Relaxed crystal structures

V2NH (R-3m), relaxed in r2SCAN:
{"group": "R-3m", "cell": {"a": 2.798, "c": 14.168}, "sites": [["V", "6c", 0, 0, 0.2494], ["N", "3a", 0, 0, 0], ["H", "3b", 0, 0, 0.5]]}
